Relaxed structures from a DFT study of a free-standing (-111) film of 5 cation layers cut from monoclinic (P21/c) Hf0.5Zr0.5O2; Hf and Zr in alternate planes, at +1.5% biaxial strain, bare

They can include metastable forms, forms that only their symmetry keeps from distorting, and reference structures, such as a clean host or a free molecule. Many lattices were held, and may come from another functional. Learned potentials proposed many of the starting structures, and made any amorphous part.

A bulk crystal (2 Hf, 8 O and 2 Zr atoms), relaxed in r2SCAN+rVV10 with the lattice of the film's plane held:
12
Lattice="6.8271 0 0 3.2873 6.6346 0 -3.2794 -2.4397 3.1182" pbc="T T T"
Zr 8.472 6.31 0.087
O 3.62 5.38 0.175
Hf 3.405 3.34 0.341
O 3.656 1.101 0.659
O 8.243 4.277 0.841
O 5.361 3.449 1.218
O 1.449 0.718 1.896
O -1.388 -0.076 2.297
O 3.161 3.118 2.461
Zr 3.428 0.859 2.784
O 3.24 -1.199 2.917
Hf -1.636 -2.108 3.033

A film (10 Hf, 40 O and 10 Zr atoms), relaxed in r2SCAN+rVV10:
60
Lattice="6.8271 0 0 3.2873 6.6346 0 0 0 28.9" pbc="T T F"
O 8.695 4.289 6.984
O 5.693 3.42 7.457
O 0.316 0.068 7.556
O 3.51 2.24 7.887
Zr 3.626 4.383 7.851
Hf 5.519 1.456 8.135
O 7.418 6.472 8.13
Zr 2.162 0.744 8.396
Hf 7.294 4.401 8.413
O 7.519 2.224 8.913
O 5.296 5.379 9.084
O 2.425 4.511 9.446
O 5.281 1.724 10.08
O 2.462 1.004 10.474
O 7.041 4.196 10.666
Zr 7.278 1.958 10.997
O 3.555 6.519 11.146
Hf 5.514 5.561 11.21
Zr 9.044 4.955 11.422
O 4.196 3.999 11.501
Hf 3.972 1.969 11.679
O 7.51 6.379 11.988
O 1.995 2.892 12.173
O 5.915 2.11 12.529
O 5.311 5.96 13.218
O 9.291 5.174 13.626
O 3.73 1.741 13.789
Zr 7.267 6.113 14.119
O 7.1 4.054 14.27
Hf 2.219 3.149 14.361
Zr 5.76 2.489 14.531
O 0.902 1.562 14.597
Hf 3.994 6.156 14.776
O 4.227 3.912 15.104
O 5.533 0.462 15.284
O 5.926 6.278 15.662
O 2.039 3.483 16.361
O 6 2.746 16.738
O 3.733 5.907 16.901
Zr 4.002 3.665 17.217
O 3.808 1.62 17.368
Hf 5.764 0.683 17.463
Zr 2.456 0.084 17.678
O 7.731 5.73 17.711
Hf 7.531 3.676 17.907
O 0.908 1.455 18.226
O 5.534 4.631 18.434
O 2.669 3.895 18.818
O 5.522 1.062 19.442
O 2.693 0.249 19.804
O 7.273 3.423 19.994
Zr 0.643 1.223 20.528
Hf 5.81 4.882 20.481
Zr 2.462 4.162 20.781
O 3.882 5.761 20.809
O 4.489 3.341 20.942
Hf 4.306 1.215 21.005
O 7.6 5.599 21.357
O 2.308 2.19 21.459
O 6.072 1.304 21.916
